Relaxed point defects in Cs8Hf2Zr2GeTi11TeO35 (P1)

Each is one defect in a periodic cell, named by the atoms that it adds and removes. Nearby atoms may have rearranged, and its site needn't be the most stable one. Unless it was free, the lattice is the bulk crystal's, which may come from another functional.

One Ti vacancy (Cs16Ge2Hf4O70Te2Ti21Zr4), relaxed in r2SCAN:
119
Lattice="-3.9865 6.3786 10.8683 3.7818 -6.7902 10.8683 3.645 19.9592 -10.8707" pbc="T T T"
O 4.27 17.84 -6.747
Hf 3.65 19.448 -5.587
Cs 3.657 15.104 -4.796
O 2.588 18.072 -4.409
O 2.917 20.936 -4.306
O 1.673 12.638 -4.207
O 1.166 16.129 -2.865
Ti 1.703 17.901 -2.88
Ti 2.281 11.959 -2.679
O 2.16 10.112 -2.649
O 4.069 12.385 -2.61
O 2.66 18.101 -1.396
O 3.347 7.849 -1.245
O 1.586 12.675 -1.194
Cs 3.68 15.118 -0.744
Hf 3.571 19.452 -0.092
Hf -0.195 26.029 -0.078
Cs 0.103 3.831 0.458
Cs 3.682 10.718 0.563
Cs -0.206 17.11 0.567
O 1.922 6.368 0.737
O 0.28 11.251 1.128
O 5.82 13.013 1.057
O 4.247 17.871 1.069
O 1.84 19.499 1.077
O 0.411 24.427 1.127
O 1.061 1.04 1.161
O 0.733 14.145 1.237
O 4.113 7.488 1.577
Ti 2.194 7.26 2.269
O 1.62 9.049 2.422
O 6.094 9.471 2.442
O -0.703 19.846 2.357
O 3.349 13.274 2.489
O 2.368 16.086 2.532
Ti 1.12 20.204 2.542
O 1.249 22.06 2.522
Ge 2.048 1.084 2.644
Ti 0.202 10.253 2.597
Ti 5.156 13.695 2.563
Ti 1.827 14.329 2.629
O 5.251 15.554 2.62
Ti 4.016 16.945 2.582
Ti 0.02 23.43 2.551
Ti 5.578 7.718 2.681
O 2.367 2.916 2.812
Te -0.344 6.275 3.067
O 2.635 6.295 3.701
O 1.032 0.79 4.085
O 0.487 11.228 4.07
O 5.745 12.925 4.062
O 4.112 17.838 4.117
O 1.652 19.486 4.086
O 4.618 4.418 4.2
O 1.085 14.122 4.246
O 5.07 7.531 4.346
Cs 3.661 10.639 4.659
Cs -0.171 17.035 4.706
Cs -0.009 3.39 4.846
Zr 3.849 6.031 5.346
Zr -0.13 12.795 5.327
Hf 3.397 19.383 5.28
Cs 3.563 14.978 5.994
Cs 3.831 1.753 6.057
Cs -0.194 8.407 6.068
O -1.372 11.404 6.325
O 2.675 4.711 6.441
O 3.01 7.597 6.483
O 2.398 18.007 6.487
O 2.654 20.907 6.515
O 1.65 -0.759 6.554
O -2.42 6.031 6.619
O -0.877 14.258 6.631
O 1.418 12.507 6.683
Ti 1.707 4.54 7.945
O 0.172 5.581 7.898
O -2.706 9.394 7.902
Ti -2.158 11.15 7.895
Ti -0.503 1.944 8.043
O 1.158 2.773 8.002
O -1.743 3.329 7.961
Ti -1.642 5.206 7.998
Ti 3.282 8.539 7.976
O 2.032 9.913 8.013
O 3.946 12.166 7.997
O 1.124 15.967 8.012
Ti 2.281 -1.38 8.101
O 4.096 -0.972 8.087
Ti 2.161 11.758 8.121
Ti -0.533 15.161 8.118
Ti 1.628 17.744 8.069
O 2.167 -3.237 8.192
O -1.025 11.249 9.291
O 2.638 4.742 9.441
O 3.254 -5.581 9.523
O 3.02 7.648 9.49
O 2.665 17.855 9.505
O 1.616 -0.596 9.553
O -0.801 1.072 9.57
O -2.133 5.838 9.595
O 1.643 12.409 9.722
Cs -0.136 8.266 10.061
Cs 3.588 14.881 10.068
Cs 3.655 1.646 10.182
Zr 3.6 6.071 10.741
Zr -0.219 12.482 10.686
Cs -0.229 3.675 11.298
O 1.739 6.431 11.731
O 0.757 0.946 11.995
O 0.32 10.964 12.011
O 1.017 8.458 13.324
Ge 1.58 1.044 13.534
Te 0.949 6.512 13.453
Ti 0.042 10.038 13.544
O 2.28 2.709 13.555
O 0.508 0.92 14.917
O 2.075 6.666 14.969
Cs -0.394 3.596 15.613
Ti -0.581 1.771 18.907
